Relaxed surfaces of AsRh2Si3Ir2 (Pc)

Miller indices refer to the conventional cell with roughly a = 6.7 Å, b = 5.5 Å, c = 7.1 Å, beta = 118.5°. A slab's termination, or an adsorbate's site, needn't be the most stable one. Unless it was free, the lattice is the bulk crystal's, which may come from another functional.

A (100) slab (4 As, 8 Ir, 8 Rh and 12 Si atoms), relaxed in r2SCAN with the first 12 atoms held:
32
Lattice="5.5118 0 0 0 7.0526 0 0 0 25.1734" pbc="T T F"
Rh 4.166 1.138 10.945
Rh 1.346 4.664 10.945
Rh 1.378 0.617 11.132
Rh 4.133 4.143 11.132
As 2.36 2.674 12.054
As 3.152 6.201 12.054
Si 5.167 0.824 13.12
Si 0.345 4.351 13.12
Ir 4.16 2.843 13.952
Ir 1.352 6.37 13.952
Ir 1.393 2.353 14.303
Ir 4.119 5.88 14.303
Si 0.38 1.047 7.534
Si 5.132 4.574 7.534
Ir 1.41 3.091 8.117
Ir 4.101 6.618 8.117
Ir 4.19 2.548 8.317
Ir 1.322 6.074 8.317
Si 2.422 1.07 8.982
Si 3.09 4.596 8.982
Si 0.332 2.636 10.146
Si 5.18 6.162 10.146
Si 3.124 0.867 14.991
Si 2.388 4.393 14.991
Si 5.137 2.319 16.141
Si 0.375 5.845 16.141
Rh 1.458 0.868 16.766
Rh 4.053 4.394 16.766
Rh 4.17 0.265 16.94
Rh 1.342 3.792 16.94
As 3.183 2.342 17.931
As 2.328 5.868 17.931

A (10-1) slab (4 As, 8 Ir, 8 Rh and 12 Si atoms), relaxed in r2SCAN with the first 12 atoms held:
32
Lattice="5.5118 0 0 0 7.0546 0 0 0 25.2482" pbc="T T F"
Rh 1.378 5.344 10.887
Ir 4.119 1.708 11.082
Rh 4.166 5.782 11.226
Ir 1.352 2.267 11.306
Si 0.355 0.226 12.048
Si 5.167 3.779 12.13
As 2.36 5.672 13.118
Si 3.139 2.218 13.177
Rh 4.133 0.184 13.861
Ir 1.393 3.603 14.056
Rh 1.346 0.622 14.2
Ir 4.16 4.162 14.28
As 2.346 1.924 7.192
Si 3.156 5.489 7.553
Rh 4.187 3.424 8.084
Ir 1.353 6.927 8.183
Rh 1.465 3.981 8.292
Ir 4.099 0.452 8.353
Si 5.205 5.428 9.015
Si 0.378 1.944 9.063
Si 2.408 0.324 10.183
As 3.129 3.773 10.181
Si 5.18 2.121 15.005
Si 0.34 5.67 15.063
As 3.107 0.496 16.138
Si 2.456 4.026 16.21
Rh 1.312 1.991 16.863
Ir 4.212 5.475 16.978
Rh 4.148 2.53 17.097
Ir 1.413 6.04 17.117
Si 5.166 0.489 17.698
Si 0.404 3.989 17.661
